Relaxed structures from a DFT study of the N-terminated rock-salt TaN(111) / CsCl-type RuAl(110) junction

They can include metastable forms and reference structures, such as a clean host or a free molecule. Learned potentials proposed many of the starting structures, and made any amorphous part.

The stack (Al40N48Ru40Ta48), relaxed in r2SCAN under constraints:
176
Lattice="6.0919 0 0 0 16.5144 0 0 0 32" pbc="T T F"
Ta 1.523 0.678 6.5
Ta 4.569 0.678 6.5
Ta 0 3.43 6.5
Ta 3.046 3.43 6.5
Ta 1.523 6.182 6.5
Ta 4.569 6.182 6.5
Ta 0 8.935 6.5
Ta 3.046 8.935 6.5
Ta 1.523 11.687 6.5
Ta 4.569 11.687 6.5
Ta 0 14.44 6.5
Ta 3.046 14.44 6.5
N 0 1.625 7.767
N 3.046 1.625 7.767
N 1.523 4.377 7.767
N 4.569 4.377 7.767
N 0 7.13 7.767
N 3.046 7.13 7.767
N 1.523 9.882 7.767
N 4.569 9.882 7.767
N 0 12.635 7.767
N 3.046 12.635 7.767
N 1.523 15.387 7.767
N 4.569 15.387 7.767
Ta 1.523 2.573 9.034
Ta 4.569 2.573 9.034
Ta 0 5.325 9.034
Ta 3.046 5.325 9.034
Ta 1.523 8.077 9.034
Ta 4.569 8.077 9.034
Ta 0 10.83 9.034
Ta 3.046 10.83 9.034
Ta 1.523 13.582 9.034
Ta 4.569 13.582 9.034
Ta 0 16.335 9.034
Ta 3.046 16.335 9.034
N 1.53 6.296 10.204
N 4.573 6.307 10.203
N 1.525 11.806 10.244
N 1.545 0.891 10.282
N 4.589 0.89 10.284
N 0.002 3.517 10.309
N 3.051 3.519 10.311
N 0.074 8.836 10.301
N 2.975 8.897 10.305
N 4.531 11.923 10.322
N 3.015 14.349 10.343
N 6.074 14.363 10.326
Ta 4.603 9.927 11.25
Ta 1.474 15.505 11.435
Ta 4.523 15.496 11.406
Ta 0.015 6.92 11.64
Ta 3.054 6.939 11.642
Ta 1.472 9.976 11.568
Ta 0.039 1.619 11.711
Ta 3.091 1.612 11.715
Ta 1.504 4.595 11.655
Ta 4.553 4.609 11.656
Ta 0.088 12.605 11.734
Ta 2.917 12.613 11.803
N 1.588 2.739 12.741
N 4.629 2.745 12.742
N 1.52 8.011 12.722
N 4.562 8.119 12.658
N 3.173 10.754 12.72
N 5.882 10.838 12.769
N 2.999 16.158 12.783
N 6.026 16.17 12.779
N 4.519 13.617 12.897
N 1.43 13.795 12.937
N 0.034 5.336 13.17
N 3.088 5.343 13.165
Ta 1.464 0.774 13.93
Ta 4.508 0.769 13.927
Ta 0.023 9.045 13.897
Ta 2.976 9.05 13.946
Ta 1.487 11.643 14.002
Ta 0.045 3.276 14.189
Ta 3.091 3.275 14.193
Ta 4.484 11.618 14.254
Ta 2.906 14.359 14.495
Ta 5.98 14.361 14.502
Ta 1.597 6.096 14.672
Ta 4.647 6.073 14.671
N 0.067 7.363 15.023
N 3.139 7.358 15.021
N 4.442 15.54 15.011
N 1.4 15.572 15.034
N 1.486 9.806 15.187
N 4.547 9.773 15.187
N 3.007 1.48 15.254
N 6.053 1.481 15.252
N 2.977 12.418 15.337
N 6.08 12.408 15.275
N 1.539 4.117 15.358
N 4.586 4.105 15.368
Ru 0.712 2.773 16.936
Ru 3.756 2.773 16.939
Ru 0.804 11.029 16.895
Ru 3.84 11.051 16.911
Ru 0.993 15.112 16.948
Ru 4.048 15.109 16.946
Al 2.394 0.673 17.02
Al 5.436 0.678 17.022
Ru 0.472 6.859 16.959
Ru 3.52 6.858 16.961
Al 5.191 8.954 17.017
Al 2.142 8.95 17.052
Al 2.391 13.095 17.142
Al 5.46 13.077 17.122
Al 2.148 4.821 17.168
Al 5.196 4.819 17.172
Ru 0.788 0.675 19.061
Ru 3.833 0.676 19.063
Al 2.265 2.733 19.092
Al 5.314 2.732 19.092
Ru 0.689 4.803 19.144
Ru 3.735 4.803 19.144
Ru 0.695 8.942 19.077
Ru 3.751 8.951 19.067
Al 2.265 10.999 19.077
Al 5.328 10.998 19.069
Ru 0.801 13.059 19.129
Ru 3.85 13.054 19.124
Al 2.174 6.875 19.167
Al 5.218 6.873 19.167
Al 2.357 15.121 19.153
Al 5.399 15.122 19.153
Al 2.286 0.683 21.199
Al 5.334 0.682 21.199
Ru 0.745 2.741 21.221
Ru 3.79 2.74 21.221
Al 2.244 4.814 21.243
Al 5.29 4.814 21.243
Ru 0.708 6.886 21.24
Ru 3.754 6.887 21.239
Al 2.248 8.947 21.203
Al 5.292 8.947 21.206
Ru 0.744 11.005 21.22
Ru 3.791 11.004 21.216
Al 2.292 13.071 21.233
Al 5.335 13.072 21.234
Ru 0.779 15.138 21.236
Ru 3.824 15.139 21.236
Ru 0.744 0.687 23.318
Ru 3.79 0.687 23.318
Al 2.267 2.751 23.318
Al 5.312 2.751 23.318
Ru 0.744 4.815 23.318
Ru 3.79 4.815 23.318
Al 2.267 6.88 23.318
Al 5.312 6.88 23.318
Ru 0.744 8.944 23.318
Ru 3.79 8.944 23.318
Al 2.267 11.008 23.318
Al 5.312 11.008 23.318
Ru 0.744 13.073 23.318
Ru 3.79 13.073 23.318
Al 2.267 15.137 23.318
Al 5.312 15.137 23.318
Al 2.267 0.687 25.423
Al 5.312 0.687 25.423
Ru 0.744 2.751 25.423
Ru 3.79 2.751 25.423
Al 2.267 4.815 25.423
Al 5.312 4.815 25.423
Ru 0.744 6.88 25.423
Ru 3.79 6.88 25.423
Al 2.267 8.944 25.423
Al 5.312 8.944 25.423
Ru 0.744 11.008 25.423
Ru 3.79 11.008 25.423
Al 2.267 13.073 25.423
Al 5.312 13.073 25.423
Ru 0.744 15.137 25.423
Ru 3.79 15.137 25.423

The stack (Al40N48Ru40Ta48), relaxed in r2SCAN under constraints:
176
Lattice="6.0919 0 0 0 16.5144 0 0 0 32" pbc="T T F"
Ta 1.523 0.678 6.5
Ta 4.569 0.678 6.5
Ta 0 3.43 6.5
Ta 3.046 3.43 6.5
Ta 1.523 6.182 6.5
Ta 4.569 6.182 6.5
Ta 0 8.935 6.5
Ta 3.046 8.935 6.5
Ta 1.523 11.687 6.5
Ta 4.569 11.687 6.5
Ta 0 14.44 6.5
Ta 3.046 14.44 6.5
N 0 1.625 7.767
N 3.046 1.625 7.767
N 1.523 4.377 7.767
N 4.569 4.377 7.767
N 0 7.13 7.767
N 3.046 7.13 7.767
N 1.523 9.882 7.767
N 4.569 9.882 7.767
N 0 12.635 7.767
N 3.046 12.635 7.767
N 1.523 15.387 7.767
N 4.569 15.387 7.767
Ta 1.523 2.573 9.034
Ta 4.569 2.573 9.034
Ta 0 5.325 9.034
Ta 3.046 5.325 9.034
Ta 1.523 8.077 9.034
Ta 4.569 8.077 9.034
Ta 0 10.83 9.034
Ta 3.046 10.83 9.034
Ta 1.523 13.582 9.034
Ta 4.569 13.582 9.034
Ta 0 16.335 9.034
Ta 3.046 16.335 9.034
N 3.036 3.563 10.184
N 6.083 3.563 10.184
N 1.529 11.82 10.185
N 4.575 11.819 10.185
N 1.519 0.734 10.301
N 4.565 0.735 10.302
N 1.529 6.194 10.305
N 4.575 6.198 10.306
N 0.006 8.99 10.302
N 3.052 8.991 10.303
N 6.086 14.449 10.304
N 3.039 14.453 10.305
Ta 0.007 1.813 11.592
Ta 3.051 1.812 11.593
Ta 1.504 4.157 11.63
Ta 4.549 4.157 11.63
Ta 1.518 10.071 11.594
Ta 4.565 10.069 11.595
Ta 0.016 12.411 11.631
Ta 3.062 12.411 11.631
Ta 0.023 7.106 11.679
Ta 3.063 7.105 11.678
Ta 1.498 15.365 11.677
Ta 4.55 15.365 11.676
N 1.576 8.243 12.73
N 4.622 8.24 12.727
N 2.995 16.498 12.727
N 6.041 16.501 12.729
N 3.018 5.137 12.785
N 6.064 5.138 12.784
N 1.546 13.397 12.782
N 4.592 13.396 12.782
N 1.483 2.553 13.106
N 4.529 2.553 13.105
N 0.041 10.809 13.109
N 3.086 10.81 13.109
Ta 1.479 6.276 13.897
Ta 4.525 6.276 13.895
Ta 0.034 14.534 13.894
Ta 3.08 14.533 13.893
Ta 1.469 0.525 14.18
Ta 4.515 0.524 14.179
Ta 0.053 8.783 14.181
Ta 3.099 8.782 14.18
Ta 2.946 3.359 14.643
Ta 5.992 3.359 14.644
Ta 1.621 11.615 14.646
Ta 4.667 11.615 14.645
N 1.429 4.582 15.041
N 4.475 4.582 15.041
N 0.092 12.84 15.039
N 3.138 12.84 15.039
N 3.022 6.997 15.227
N 6.067 6.997 15.227
N 1.542 15.254 15.225
N 4.587 15.254 15.225
N 3.026 1.369 15.328
N 6.072 1.369 15.329
N 1.543 9.625 15.332
N 4.588 9.625 15.33
Ru 0.8 0.011 16.923
Ru 3.846 0.011 16.923
Ru 0.72 8.269 16.924
Ru 3.766 8.269 16.924
Ru 1.032 4.08 16.967
Ru 4.078 4.08 16.967
Al 2.417 6.167 17.012
Al 5.462 6.167 17.012
Ru 0.487 12.338 16.967
Ru 3.533 12.338 16.966
Al 2.15 14.426 17.011
Al 5.195 14.426 17.011
Al 2.408 2.049 17.156
Al 5.454 2.049 17.156
Al 2.157 10.307 17.158
Al 5.203 10.307 17.157
Ru 0.817 2.032 19.141
Ru 3.863 2.032 19.141
Ru 0.808 6.173 19.062
Ru 3.854 6.173 19.062
Al 2.282 8.225 19.086
Al 5.328 8.225 19.085
Ru 0.703 10.29 19.142
Ru 3.749 10.29 19.142
Ru 0.712 14.43 19.061
Ru 3.758 14.43 19.062
Al 2.284 16.482 19.084
Al 5.33 16.482 19.084
Al 2.379 4.102 19.17
Al 5.425 4.102 19.17
Al 2.187 12.359 19.17
Al 5.233 12.359 19.17
Al 2.307 2.046 21.243
Al 5.353 2.046 21.243
Ru 0.797 4.117 21.243
Ru 3.843 4.117 21.243
Al 2.305 6.176 21.201
Al 5.351 6.176 21.201
Ru 0.761 8.233 21.225
Ru 3.807 8.233 21.225
Al 2.259 10.304 21.243
Al 5.305 10.304 21.243
Ru 0.723 12.375 21.243
Ru 3.769 12.375 21.243
Al 2.262 14.434 21.201
Al 5.308 14.434 21.201
Ru 0.759 16.49 21.225
Ru 3.805 16.49 21.225
Ru 0.76 2.048 23.321
Ru 3.806 2.048 23.321
Al 2.283 4.112 23.321
Al 5.329 4.112 23.321
Ru 0.76 6.176 23.321
Ru 3.806 6.176 23.321
Al 2.283 8.241 23.321
Al 5.329 8.241 23.321
Ru 0.76 10.305 23.321
Ru 3.806 10.305 23.321
Al 2.283 12.369 23.321
Al 5.329 12.369 23.321
Ru 0.76 14.434 23.321
Ru 3.806 14.434 23.321
Al 2.283 16.498 23.321
Al 5.329 16.498 23.321
Al 2.283 2.048 25.427
Al 5.329 2.048 25.427
Ru 0.76 4.112 25.427
Ru 3.806 4.112 25.427
Al 2.283 6.176 25.427
Al 5.329 6.176 25.427
Ru 0.76 8.241 25.427
Ru 3.806 8.241 25.427
Al 2.283 10.305 25.427
Al 5.329 10.305 25.427
Ru 0.76 12.369 25.427
Ru 3.806 12.369 25.427
Al 2.283 14.434 25.427
Al 5.329 14.434 25.427
Ru 0.76 16.498 25.427
Ru 3.806 16.498 25.427

The stack (Al40N48Ru40Ta48), relaxed in r2SCAN under constraints:
176
Lattice="6.0919 0 0 0 16.5144 0 0 0 32" pbc="T T F"
Ta 1.523 0.678 6.5
Ta 4.569 0.678 6.5
Ta 0 3.43 6.5
Ta 3.046 3.43 6.5
Ta 1.523 6.182 6.5
Ta 4.569 6.182 6.5
Ta 0 8.935 6.5
Ta 3.046 8.935 6.5
Ta 1.523 11.687 6.5
Ta 4.569 11.687 6.5
Ta 0 14.44 6.5
Ta 3.046 14.44 6.5
N 0 1.625 7.767
N 3.046 1.625 7.767
N 1.523 4.377 7.767
N 4.569 4.377 7.767
N 0 7.13 7.767
N 3.046 7.13 7.767
N 1.523 9.882 7.767
N 4.569 9.882 7.767
N 0 12.635 7.767
N 3.046 12.635 7.767
N 1.523 15.387 7.767
N 4.569 15.387 7.767
Ta 1.523 2.573 9.034
Ta 4.569 2.573 9.034
Ta 0 5.325 9.034
Ta 3.046 5.325 9.034
Ta 1.523 8.077 9.034
Ta 4.569 8.077 9.034
Ta 0 10.83 9.034
Ta 3.046 10.83 9.034
Ta 1.523 13.582 9.034
Ta 4.569 13.582 9.034
Ta 0 16.335 9.034
Ta 3.046 16.335 9.034
N 0.017 14.603 10.175
N 4.565 0.607 10.267
N 1.504 0.721 10.326
N 0.041 3.614 10.283
N 3.01 3.617 10.298
N 4.577 6.031 10.349
N 1.521 6.109 10.335
N 0.016 9.143 10.279
N 3.024 9.156 10.296
N 4.609 11.641 10.283
N 1.5 11.704 10.3
N 2.997 14.665 10.294
Ta 3.139 1.718 11.448
Ta 3.088 7.243 11.372
Ta 6.054 7.254 11.385
Ta 3.119 12.763 11.37
Ta 5.944 1.746 11.483
Ta 6.046 12.815 11.454
Ta 4.633 15.347 11.648
Ta 4.563 4.283 11.746
Ta 4.567 9.909 11.718
Ta 1.496 9.959 11.733
Ta 1.388 15.394 11.703
Ta 1.515 4.342 11.811
N 1.509 2.398 12.749
N 1.532 7.928 12.708
N 4.58 7.922 12.766
N 3.078 11.063 12.811
N 6.024 11.073 12.791
N 1.598 13.467 12.788
N 3.064 16.298 12.798
N 5.909 16.512 12.842
N 0.005 5.483 12.858
N 3.096 5.492 12.857
N 4.482 13.52 12.867
N 4.496 2.315 12.988
Ta 3.047 9.03 13.867
Ta 0.025 9.057 13.885
Ta 0.034 14.544 13.949
Ta 1.453 0.658 13.991
Ta 6.06 3.438 14.032
Ta 2.982 3.471 14.036
Ta 1.474 11.617 14.18
Ta 4.593 11.628 14.335
Ta 2.959 14.411 14.284
Ta 1.583 6.11 14.379
Ta 4.628 6.142 14.446
Ta 4.516 0.722 14.546
N 0.079 7.311 14.975
N 3.094 7.308 14.982
N 4.564 15.3 15.04
N 1.462 15.485 15.128
N 0.062 1.631 15.245
N 2.872 1.638 15.215
N 1.529 9.808 15.203
N 4.54 9.773 15.203
N 0.012 12.736 15.197
N 1.459 4.216 15.295
N 4.54 4.228 15.263
N 3.028 12.622 15.271
Ru 0.697 11.244 16.81
Ru 0.611 2.914 16.916
Ru 3.688 2.872 16.856
Ru 0.43 6.982 16.915
Ru 3.462 6.984 16.92
Ru 3.74 11.223 16.865
Ru 3.944 15.379 16.935
Al 2.046 9.08 16.977
Al 5.102 9.069 16.982
Ru 0.869 15.321 17.014
Al 2.265 0.873 17.101
Al 2.038 4.955 17.098
Al 5.085 4.957 17.095
Al 2.31 13.267 17.11
Al 5.312 13.26 17.057
Al 5.309 0.896 17.228
Ru 0.595 9.108 18.995
Ru 3.641 9.111 18.996
Al 2.148 11.166 19.044
Al 5.212 11.165 19.035
Ru 0.69 0.844 19.129
Ru 3.698 0.869 19.138
Al 2.152 2.914 19.063
Al 5.211 2.915 19.087
Ru 3.634 4.948 19.084
Ru 0.588 4.966 19.103
Al 2.087 7.032 19.115
Al 5.13 7.032 19.105
Ru 0.675 13.239 19.059
Ru 3.731 13.224 19.085
Al 2.246 15.293 19.137
Al 5.237 15.299 19.147
Al 2.171 0.847 21.23
Al 5.22 0.849 21.217
Ru 0.635 2.918 21.2
Ru 3.677 2.92 21.2
Al 2.137 4.991 21.203
Al 5.182 4.988 21.204
Ru 0.602 7.058 21.199
Ru 3.653 7.054 21.195
Al 2.14 9.11 21.156
Al 5.184 9.113 21.154
Ru 0.632 11.164 21.172
Ru 3.678 11.166 21.173
Al 2.167 13.227 21.193
Al 5.229 13.226 21.196
Ru 0.661 15.294 21.209
Ru 3.708 15.288 21.219
Ru 0.633 0.851 23.289
Ru 3.679 0.851 23.289
Al 2.156 2.916 23.289
Al 5.202 2.916 23.289
Ru 0.633 4.98 23.289
Ru 3.679 4.98 23.289
Al 2.156 7.044 23.289
Al 5.202 7.044 23.289
Ru 0.633 9.108 23.289
Ru 3.679 9.108 23.289
Al 2.156 11.173 23.289
Al 5.202 11.173 23.289
Ru 0.633 13.237 23.289
Ru 3.679 13.237 23.289
Al 2.156 15.301 23.289
Al 5.202 15.301 23.289
Al 2.156 0.851 25.395
Al 5.202 0.851 25.395
Ru 0.633 2.916 25.395
Ru 3.679 2.916 25.395
Al 2.156 4.98 25.395
Al 5.202 4.98 25.395
Ru 0.633 7.044 25.395
Ru 3.679 7.044 25.395
Al 2.156 9.108 25.395
Al 5.202 9.108 25.395
Ru 0.633 11.173 25.395
Ru 3.679 11.173 25.395
Al 2.156 13.237 25.395
Al 5.202 13.237 25.395
Ru 0.633 15.301 25.395
Ru 3.679 15.301 25.395

The stack (Al39N48Ru39Ta48), relaxed in r2SCAN under constraints:
174
Lattice="6.0919 0 0 0 16.5144 0 0 0 32" pbc="T T F"
Ta 1.523 0.678 6.5
Ta 4.569 0.678 6.5
Ta 0 3.43 6.5
Ta 3.046 3.43 6.5
Ta 1.523 6.182 6.5
Ta 4.569 6.182 6.5
Ta 0 8.935 6.5
Ta 3.046 8.935 6.5
Ta 1.523 11.687 6.5
Ta 4.569 11.687 6.5
Ta 0 14.44 6.5
Ta 3.046 14.44 6.5
N 0 1.625 7.767
N 3.046 1.625 7.767
N 1.523 4.377 7.767
N 4.569 4.377 7.767
N 0 7.13 7.767
N 3.046 7.13 7.767
N 1.523 9.882 7.767
N 4.569 9.882 7.767
N 0 12.635 7.767
N 3.046 12.635 7.767
N 1.523 15.387 7.767
N 4.569 15.387 7.767
Ta 1.523 2.573 9.034
Ta 4.569 2.573 9.034
Ta 0 5.325 9.034
Ta 3.046 5.325 9.034
Ta 1.523 8.077 9.034
Ta 4.569 8.077 9.034
Ta 0 10.83 9.034
Ta 3.046 10.83 9.034
Ta 1.523 13.582 9.034
Ta 4.569 13.582 9.034
Ta 0 16.335 9.034
Ta 3.046 16.335 9.034
N 4.611 6.324 10.249
N 1.504 0.908 10.284
N 4.59 0.893 10.266
N 3.046 3.44 10.266
N 6.091 3.544 10.321
N 1.476 6.321 10.251
N 3.043 8.775 10.338
N 6.088 8.834 10.323
N 1.515 11.909 10.292
N 4.577 11.909 10.292
N 3.047 14.326 10.323
N 6.088 14.363 10.325
Ta 1.54 9.997 11.325
Ta 4.534 9.997 11.327
Ta 1.547 15.512 11.37
Ta 4.536 15.513 11.379
Ta 1.64 4.492 11.585
Ta 4.446 4.503 11.583
Ta 3.071 1.687 11.7
Ta 6.075 1.731 11.718
Ta 3.042 6.921 11.667
Ta 6.088 6.989 11.78
Ta 0.001 12.608 11.785
Ta 3.046 12.601 11.775
N 1.561 8.071 12.716
N 4.527 8.075 12.713
N 3.039 10.603 12.746
N 6.086 10.59 12.723
N 0.001 16.223 12.685
N 3.044 16.239 12.72
N 1.53 13.784 12.832
N 4.563 13.782 12.832
N 1.622 2.765 12.881
N 4.467 2.786 12.895
N 0 5.176 12.935
N 3.044 5.246 13.139
Ta 1.507 0.783 13.87
Ta 4.585 0.79 13.877
Ta 1.514 11.638 13.977
Ta 4.562 11.637 13.978
Ta 3.045 8.827 14.086
Ta 6.09 8.798 14.062
Ta 6.09 3.295 14.185
Ta 1.448 6.282 14.237
Ta 4.642 6.282 14.237
Ta 0 14.32 14.411
Ta 3.045 14.319 14.438
Ta 3.049 3.452 14.521
N 1.524 15.542 14.93
N 4.566 15.538 14.927
N 1.522 9.831 15.054
N 4.563 9.831 15.055
N 0.005 1.531 15.221
N 3.045 1.526 15.174
N 3.035 12.342 15.235
N 6.079 12.347 15.23
N 1.391 4.263 15.43
N 4.706 4.264 15.435
N 3.048 7.384 15.53
N 0.004 7.42 15.584
Ru 3.051 4.505 16.827
Al 0.008 0.672 16.928
Al 3.051 0.695 16.911
Al 0.008 4.534 16.864
Ru 1.513 6.656 16.932
Ru 4.59 6.655 16.933
Ru 1.554 10.866 16.854
Ru 4.582 10.866 16.855
Ru 1.528 15.09 16.863
Ru 4.576 15.092 16.864
Al 0.016 8.872 17.039
Al 0.01 13.049 17.041
Al 3.057 13.054 17.045
Al 3.061 8.822 17.052
Ru 1.539 0.656 18.935
Ru 4.57 0.655 18.934
Al 3.056 2.706 18.965
Ru 1.518 4.732 18.955
Ru 4.591 4.732 18.954
Ru 1.534 8.842 19.012
Ru 4.583 8.842 19.012
Al 0.016 10.928 18.985
Al 3.061 10.927 18.994
Ru 1.534 12.986 19.017
Ru 4.582 12.986 19.017
Al 0.01 15.078 19.03
Al 3.055 15.071 19.027
Al 0.009 2.664 19.09
Al 0.01 6.803 19.11
Al 3.055 6.784 19.097
Al 0.009 0.629 21.103
Al 3.056 0.625 21.101
Ru 1.546 2.69 21.106
Ru 4.566 2.691 21.106
Al 3.056 4.737 21.116
Ru 1.536 6.796 21.142
Ru 4.578 6.797 21.142
Al 0.012 8.862 21.132
Al 3.057 8.867 21.134
Ru 1.53 10.923 21.113
Ru 4.585 10.923 21.113
Al 0.011 12.999 21.128
Al 3.057 12.995 21.129
Ru 1.534 15.072 21.126
Ru 4.578 15.071 21.127
Al 0.01 4.731 21.165
Ru 1.534 0.611 23.217
Ru 4.58 0.611 23.217
Al 0.011 2.676 23.217
Al 3.057 2.676 23.217
Ru 1.534 4.74 23.217
Ru 4.58 4.74 23.217
Al 0.011 6.804 23.217
Al 3.057 6.804 23.217
Ru 1.534 8.869 23.217
Ru 4.58 8.869 23.217
Al 0.011 10.933 23.217
Al 3.057 10.933 23.217
Ru 1.534 12.997 23.217
Ru 4.58 12.997 23.217
Al 0.011 15.061 23.217
Al 3.057 15.061 23.217
Al 0.011 0.611 25.323
Al 3.057 0.611 25.323
Ru 1.534 2.676 25.323
Ru 4.58 2.676 25.323
Al 0.011 4.74 25.323
Al 3.057 4.74 25.323
Ru 1.534 6.804 25.323
Ru 4.58 6.804 25.323
Al 0.011 8.869 25.323
Al 3.057 8.869 25.323
Ru 1.534 10.933 25.323
Ru 4.58 10.933 25.323
Al 0.011 12.997 25.323
Al 3.057 12.997 25.323
Ru 1.534 15.061 25.323
Ru 4.58 15.061 25.323

The stack (Al38N48Ru38Ta48), relaxed in r2SCAN under constraints:
172
Lattice="6.0919 0 0 0 16.5144 0 0 0 32" pbc="T T F"
Ta 1.523 0.678 6.5
Ta 4.569 0.678 6.5
Ta 0 3.43 6.5
Ta 3.046 3.43 6.5
Ta 1.523 6.182 6.5
Ta 4.569 6.182 6.5
Ta 0 8.935 6.5
Ta 3.046 8.935 6.5
Ta 1.523 11.687 6.5
Ta 4.569 11.687 6.5
Ta 0 14.44 6.5
Ta 3.046 14.44 6.5
N 0 1.625 7.767
N 3.046 1.625 7.767
N 1.523 4.377 7.767
N 4.569 4.377 7.767
N 0 7.13 7.767
N 3.046 7.13 7.767
N 1.523 9.882 7.767
N 4.569 9.882 7.767
N 0 12.635 7.767
N 3.046 12.635 7.767
N 1.523 15.387 7.767
N 4.569 15.387 7.767
Ta 1.523 2.573 9.034
Ta 4.569 2.573 9.034
Ta 0 5.325 9.034
Ta 3.046 5.325 9.034
Ta 1.523 8.077 9.034
Ta 4.569 8.077 9.034
Ta 0 10.83 9.034
Ta 3.046 10.83 9.034
Ta 1.523 13.582 9.034
Ta 4.569 13.582 9.034
Ta 0 16.335 9.034
Ta 3.046 16.335 9.034
N 6.071 14.636 10.222
N 1.529 0.62 10.294
N 4.586 0.711 10.329
N 3.039 3.62 10.27
N 6.027 3.616 10.279
N 1.503 6.042 10.338
N 4.543 6.115 10.341
N 0.001 9.141 10.282
N 3.078 9.136 10.287
N 1.528 11.594 10.293
N 4.599 11.676 10.3
N 3.086 14.668 10.27
Ta 3.015 12.766 11.348
Ta 0.004 7.242 11.387
Ta 2.95 7.247 11.395
Ta 0.095 12.787 11.394
Ta 2.979 1.739 11.484
Ta 0.115 1.753 11.498
Ta 1.466 4.277 11.727
Ta 1.555 9.862 11.721
Ta 4.606 9.911 11.732
Ta 1.489 15.353 11.671
Ta 4.629 15.384 11.726
Ta 4.499 4.299 11.782
N 4.503 7.914 12.726
N 4.618 13.385 12.729
N 4.569 2.321 12.843
N 6.065 5.452 12.838
N 1.463 7.901 12.805
N 0.102 11.037 12.766
N 3.073 11.024 12.767
N 1.583 13.423 12.8
N 0.107 16.483 12.848
N 3.035 16.453 12.834
N 2.943 5.453 12.855
N 1.532 2.335 12.977
Ta 2.99 9.042 13.942
Ta 6.019 9.053 13.903
Ta 3.136 14.464 13.931
Ta 3.032 3.442 14.043
Ta 6.035 3.466 14.038
Ta 0.049 14.491 13.953
Ta 4.667 0.577 14.225
Ta 4.638 11.634 14.155
Ta 4.508 6.103 14.271
Ta 1.598 11.606 14.255
Ta 1.446 6.168 14.432
Ta 1.58 0.63 14.491
N 3.01 7.248 15.009
N 5.987 7.285 14.979
N 1.595 15.218 15.065
N 4.595 15.224 15.099
N 0.021 1.732 15.207
N 1.45 4.271 15.233
N 1.437 9.885 15.248
N 4.507 9.931 15.207
N 0.092 12.646 15.186
N 3.138 12.639 15.183
N 3.178 1.641 15.25
N 4.482 4.281 15.278
Ru 4.063 9.117 16.908
Ru 0.408 0.982 16.975
Al 3.49 1.01 17.021
Al 1.033 4.86 17.01
Al 4.081 4.907 17.033
Ru 2.579 7.038 16.975
Ru 5.631 7.045 16.95
Al 1.04 9.14 16.959
Al 3.531 13.244 16.954
Al 0.478 13.269 16.961
Ru 1.971 15.399 17.034
Ru 5.017 15.429 17.027
Ru 2.406 4.908 19.01
Ru 5.473 4.907 19.005
Ru 2.383 9.056 19.016
Ru 5.403 9.076 18.982
Al 3.758 11.128 19.029
Ru 2.142 13.176 18.965
Ru 5.179 13.174 18.958
Ru 5.205 0.845 19.094
Ru 2.165 0.851 19.058
Al 0.769 2.87 19.082
Al 0.876 6.987 19.11
Al 3.928 6.97 19.123
Al 0.742 11.137 19.114
Al 0.633 15.26 19.139
Al 3.663 15.262 19.118
Al 3.808 2.898 19.169
Ru 5.302 11.105 21.142
Al 0.72 0.795 21.214
Al 3.751 0.797 21.239
Ru 2.272 2.871 21.194
Ru 5.334 2.857 21.187
Al 0.791 4.928 21.182
Al 3.847 4.923 21.184
Ru 2.32 6.996 21.189
Ru 5.371 7.001 21.187
Al 0.786 9.06 21.212
Al 3.828 9.055 21.192
Ru 2.273 11.117 21.16
Al 0.704 13.165 21.163
Al 3.754 13.171 21.156
Ru 2.225 15.242 21.194
Ru 5.267 15.241 21.195
Ru 2.272 0.798 23.282
Ru 5.318 0.798 23.282
Al 0.749 2.863 23.282
Al 3.795 2.863 23.282
Ru 2.272 4.927 23.282
Ru 5.318 4.927 23.282
Al 0.749 6.991 23.282
Al 3.795 6.991 23.282
Ru 2.272 9.055 23.282
Ru 5.318 9.055 23.282
Al 0.749 11.12 23.282
Al 3.795 11.12 23.282
Ru 2.272 13.184 23.282
Ru 5.318 13.184 23.282
Al 0.749 15.248 23.282
Al 3.795 15.248 23.282
Al 0.749 0.798 25.388
Al 3.795 0.798 25.388
Ru 2.272 2.863 25.388
Ru 5.318 2.863 25.388
Al 0.749 4.927 25.388
Al 3.795 4.927 25.388
Ru 2.272 6.991 25.388
Ru 5.318 6.991 25.388
Al 0.749 9.055 25.388
Al 3.795 9.055 25.388
Ru 2.272 11.12 25.388
Ru 5.318 11.12 25.388
Al 0.749 13.184 25.388
Al 3.795 13.184 25.388
Ru 2.272 15.248 25.388
Ru 5.318 15.248 25.388
